Relaxed structures from a DFT study of the reaction H* + H* → H2(g) (recombinative desorption) at the two atoms of one dimer (Si-H and Si-H) on H-covered Si0.5Ge0.5(001)-2×1

They can include metastable forms and reference structures, such as a clean host or a free molecule. Learned potentials proposed many of the starting structures, and made any amorphous part.

A slab (Ge55H48Si57), relaxed in r2SCAN+rVV10 with the first 64 atoms held:
160
Lattice="15.6879 0 0 0 15.6879 0 0 0 25" pbc="T T F"
H 1.961 0.828 6.032
H 5.883 0.79 6
H 9.805 0.828 6.032
H 13.727 0.79 6
H 1.961 3.094 6.032
H 5.883 3.132 6
H 9.805 3.094 6.032
H 13.727 3.132 6
H 1.961 4.75 6.032
H 5.883 4.75 6.032
H 9.805 4.712 6
H 13.727 4.712 6
H 1.961 7.016 6.032
H 5.883 7.016 6.032
H 9.805 7.054 6
H 13.727 7.054 6
H 1.961 8.634 6
H 5.883 8.634 6
H 9.805 8.634 6
H 13.727 8.672 6.032
H 13.727 10.938 6.032
H 1.961 10.976 6
H 5.883 10.976 6
H 9.805 10.976 6
H 1.961 12.594 6.032
H 5.883 12.594 6.032
H 9.805 12.556 6
H 13.727 12.594 6.032
H 1.961 14.86 6.032
H 5.883 14.86 6.032
H 9.805 14.898 6
H 13.727 14.86 6.032
Si 1.961 1.961 7
Ge 5.883 1.961 7
Si 9.805 1.961 7
Ge 13.727 1.961 7
Si 1.961 5.883 7
Si 5.883 5.883 7
Ge 9.805 5.883 7
Ge 13.727 5.883 7
Ge 1.961 9.805 7
Ge 5.883 9.805 7
Ge 9.805 9.805 7
Si 13.727 9.805 7
Si 1.961 13.727 7
Si 5.883 13.727 7
Ge 9.805 13.727 7
Si 13.727 13.727 7
Si 0 1.961 8.387
Ge 3.922 1.961 8.387
Si 7.844 1.961 8.387
Ge 11.766 1.961 8.387
Ge 0 5.883 8.387
Si 3.922 5.883 8.387
Ge 7.844 5.883 8.387
Ge 11.766 5.883 8.387
Ge 0 9.805 8.387
Si 3.922 9.805 8.387
Si 7.844 9.805 8.387
Si 11.766 9.805 8.387
Ge 0 13.727 8.387
Ge 3.922 13.727 8.387
Si 7.844 13.727 8.387
Si 11.766 13.727 8.387
Si 7.841 0.002 9.728
Si 3.946 3.948 9.733
Si 7.847 11.763 9.725
Si 11.775 11.766 9.723
Ge 3.922 0 9.812
Si 15.654 0.029 9.756
Ge 7.811 3.896 9.777
Si 11.818 3.92 9.772
Ge 15.63 3.892 9.784
Ge 3.923 7.848 9.759
Si 15.682 7.846 9.762
Ge 7.837 7.872 9.787
Ge 11.787 7.876 9.786
Ge 3.932 11.734 9.781
Si 15.672 11.763 9.764
Ge 11.798 15.657 9.803
Si 9.808 11.769 11.023
Si 1.909 0.021 11.07
Ge 1.989 3.9 11.071
Ge 9.839 3.892 11.083
Si 1.931 7.873 11.059
Si 9.811 7.884 11.099
Si 1.928 11.741 11.06
Si 9.772 15.673 11.067
Si 13.765 0.001 11.222
Ge 5.838 3.925 11.24
Si 13.697 3.892 11.229
Ge 13.773 7.864 11.234
Ge 5.928 11.756 11.222
Ge 13.721 11.775 11.196
Ge 5.924 15.683 11.231
Ge 5.875 7.856 11.261
Si 9.783 13.712 12.348
Si 1.967 1.936 12.405
Si 9.797 1.916 12.396
Ge 1.948 5.916 12.405
Ge 9.819 5.911 12.419
Si 1.943 9.807 12.375
Si 9.8 9.839 12.37
Ge 1.94 13.722 12.377
Si 13.719 1.946 12.599
Si 13.763 9.824 12.643
Si 13.762 13.749 12.611
Ge 5.844 1.957 12.709
Ge 5.881 5.889 12.719
Ge 13.762 5.854 12.671
Ge 5.889 9.814 12.733
Ge 5.901 13.716 12.708
Ge 11.672 13.731 13.834
Si 3.749 1.941 13.929
Ge 0.08 1.988 13.886
Ge 11.669 1.964 13.887
Si 0.127 5.896 13.946
Si 0.116 9.807 13.869
Si 3.746 9.8 13.899
Si 8.018 9.826 13.92
Ge 11.679 9.787 13.874
Si 0.081 13.694 13.893
Si 3.782 13.716 13.914
Si 8.014 13.702 13.908
Ge 7.976 1.929 13.955
Ge 3.788 5.922 14.004
Ge 7.978 5.918 14.011
Ge 11.683 5.892 13.99
Si 0.686 3.946 15.146
Si 0.703 7.876 15.111
Si 0.676 11.75 15.092
Ge 3.126 11.76 15.137
Si 8.605 11.769 15.123
Ge 11.047 11.77 15.144
Si 8.595 15.624 15.147
Ge 3.128 3.888 15.195
Ge 8.646 3.906 15.239
Si 11.083 3.903 15.168
Si 3.113 7.911 15.163
Si 8.638 7.918 15.172
Si 11.041 7.875 15.167
Ge 0.673 15.653 15.15
Ge 3.17 15.663 15.167
Ge 11.035 15.67 15.163
H 11.646 3.842 16.548
H 0.132 3.916 16.531
H 0.155 7.913 16.5
H 0.134 11.73 16.483
H 8.068 11.774 16.516
H 8.06 15.597 16.54
H 3.658 3.845 16.637
H 11.576 7.945 16.559
H 3.611 7.973 16.569
H 8.118 7.969 16.57
H 3.654 11.741 16.58
H 11.616 11.798 16.571
H 11.609 15.636 16.588
H 0.119 15.666 16.584
H 3.702 15.664 16.608
H 8.12 3.876 16.684
